Relaxed point defects in IrSi3As3 (Cm)

Each is one defect in a periodic cell, named by the atoms that it adds and removes. Nearby atoms may have rearranged, and its site needn't be the most stable one. Unless it was free, the lattice is the bulk crystal's, which may come from another functional.

One interstitial H atom (As24HIr8Si24, charge +1), relaxed in r2SCAN:
57
Lattice="-6.8836 -7.5034 0.0273 -6.8836 7.5034 0.0273 5.4085 0 -10.0748" pbc="T T T"
Si -2.574 -3.748 -9.378
Si 0.874 -0.002 -9.382
Si -2.576 3.745 -9.376
Si -5.897 0.009 -9.232
As -1.955 -5.797 -8.294
As 1.481 -2.038 -8.289
As -1.952 -1.709 -8.278
As -1.963 1.707 -8.277
As 1.486 2.039 -8.29
As -1.944 5.789 -8.285
As -5.396 -2.082 -8.239
As -5.386 2.091 -8.232
Si -3.701 -5.912 -6.714
Si -0.259 -2.153 -6.718
Si -7.145 -2.147 -6.682
Si -3.682 -1.601 -6.695
Si -3.685 1.607 -6.69
Si -7.146 2.148 -6.684
Si -0.255 2.156 -6.716
Si -3.694 5.916 -6.709
As -3.259 -3.757 -5.738
As -6.705 0.004 -5.715
As 0.178 0.004 -5.744
As -3.254 3.765 -5.736
Ir -7.558 -3.744 -5.027
Ir -10.997 0.006 -5.015
Ir -4.109 0.003 -5.038
Ir -7.561 3.748 -5.03
Si -1.834 0.002 -4.363
Si -5.274 -3.752 -4.345
Si -8.721 -0.002 -4.324
Si -5.275 3.742 -4.349
As -1.273 -2.06 -3.285
As -1.247 2.056 -3.271
As -4.672 -5.791 -3.246
As -8.12 -2.041 -3.225
As -4.669 -1.706 -3.241
As -4.673 1.701 -3.243
As -8.111 2.038 -3.224
As -4.666 5.784 -3.25
Si -6.434 -5.819 -1.707
Si -2.977 -2.154 -1.682
Si -6.41 -1.584 -1.674
Si -6.412 1.591 -1.677
Si -2.968 2.162 -1.683
Si -6.448 5.808 -1.727
Si -9.856 -2.145 -1.648
Si -9.85 2.154 -1.646
H -12.245 -0.157 -0.811
As -5.97 -3.723 -0.686
As -9.385 0.008 -0.665
As -2.509 0.007 -0.72
As -5.97 3.734 -0.682
Ir -10.259 -3.749 0.013
Ir -13.639 0 -0.021
Ir -6.808 0.007 -0.001
Ir -10.261 3.762 0.014

One interstitial H atom (As24HIr8Si24, charge -1), loosely relaxed in r2SCAN:
57
Lattice="-6.8836 -7.5034 0.0273 -6.8836 7.5034 0.0273 5.4085 0 -10.0748" pbc="T T T"
Ir -8.29 -0.004 -9.978
Si -2.543 -3.754 -9.419
Si -6.013 -0.005 -9.354
Si 0.878 -0.003 -9.387
Si -2.545 3.751 -9.415
As -1.956 -5.772 -8.277
As -5.401 -2.051 -8.271
As 1.48 -2.052 -8.297
As -1.951 -1.718 -8.283
As -1.957 1.713 -8.286
As -5.393 2.045 -8.27
As 1.491 2.045 -8.293
As -1.95 5.767 -8.273
Si -3.689 -5.889 -6.711
Si -7.138 -2.155 -6.693
Si -0.256 -2.147 -6.718
Si -3.694 -1.598 -6.715
Si -3.696 1.603 -6.717
Si -0.252 2.149 -6.718
Si -7.137 2.159 -6.696
Si -3.687 5.897 -6.711
As -3.271 -3.737 -5.731
As -6.706 0.005 -5.731
As 0.183 0.002 -5.726
As -3.267 3.748 -5.735
Ir -4.124 0.005 -5.057
Ir -7.545 -3.748 -5.023
Ir -10.952 0.007 -5.02
Ir -7.547 3.753 -5.025
Si -1.866 -0.002 -4.371
Si -5.273 -3.737 -4.332
Si -8.692 -0.003 -4.325
Si -5.274 3.736 -4.336
As -4.617 -5.775 -3.274
As -1.253 -2.044 -3.275
As -1.245 2.041 -3.275
As -4.608 5.773 -3.27
As -8.082 -2.04 -3.219
As -4.664 -1.698 -3.236
As -4.672 1.698 -3.241
As -8.077 2.034 -3.216
H 0.394 -0.007 -2.801
Si -6.415 -6.162 -1.824
Si -6.408 6.135 -1.811
Si -9.832 -2.154 -1.661
Si -2.968 -2.15 -1.682
Si -9.829 2.156 -1.658
Si -2.961 2.156 -1.682
Si -6.38 -1.619 -1.636
Si -6.388 1.621 -1.638
As -5.976 -3.802 -0.777
As -5.977 3.805 -0.773
As -9.407 0.003 -0.681
As -2.516 0.004 -0.701
Ir -10.251 -3.744 0.001
Ir -6.799 0.004 0.002
Ir -10.249 3.751 0.003

One interstitial H atom (As24HIr8Si24, atomic moments summing to 0.6 μB), loosely relaxed in r2SCAN:
57
Lattice="-6.8836 -7.5034 0.0273 -6.8836 7.5034 0.0273 5.4085 0 -10.0748" pbc="T T T"
Ir -8.302 -0.001 -9.972
Si -2.558 -3.763 -9.409
Si 0.875 -0.001 -9.39
Si -2.562 3.753 -9.401
Si -6.018 -0.004 -9.344
As -1.958 -5.775 -8.276
As -5.405 -2.051 -8.274
As 1.477 -2.046 -8.3
As -1.947 -1.723 -8.297
As -1.957 1.71 -8.297
As -5.399 2.048 -8.271
As 1.489 2.045 -8.297
As -1.952 5.77 -8.275
Si -3.695 -5.89 -6.71
Si -7.138 -2.155 -6.694
Si -0.259 -2.152 -6.724
Si -3.697 -1.601 -6.723
Si -3.7 1.601 -6.726
Si -7.136 2.162 -6.694
Si -0.254 2.157 -6.726
Si -3.692 5.893 -6.711
As -3.252 -3.736 -5.737
As -6.708 0.006 -5.731
As 0.177 0.007 -5.745
As -3.261 3.743 -5.742
Ir -4.119 0.002 -5.064
Ir -7.543 -3.747 -5.025
Ir -10.965 0.005 -5.023
Ir -7.546 3.755 -5.025
Si -1.861 -0.001 -4.375
Si -5.267 -3.734 -4.345
Si -8.699 -0.002 -4.332
Si -5.269 3.731 -4.345
As -4.618 -5.771 -3.281
As -1.246 -2.037 -3.271
As -1.241 2.036 -3.275
As -4.611 5.769 -3.276
As -8.097 -2.042 -3.226
As -4.66 -1.698 -3.244
As -4.669 1.695 -3.246
As -8.086 2.039 -3.223
H 0.482 -0.006 -2.782
Si -6.413 -6.128 -1.787
Si -6.406 6.09 -1.767
Si -9.833 -2.149 -1.653
Si -2.967 -2.146 -1.684
Si -6.388 -1.612 -1.655
Si -6.39 1.613 -1.655
Si -9.828 2.154 -1.652
Si -2.961 2.153 -1.685
As -5.965 -3.78 -0.742
As -9.415 0.004 -0.677
As -2.514 0.007 -0.693
As -5.968 3.786 -0.734
Ir -10.254 -3.744 0
Ir -6.804 0.002 -0.005
Ir -10.26 3.753 -0.002
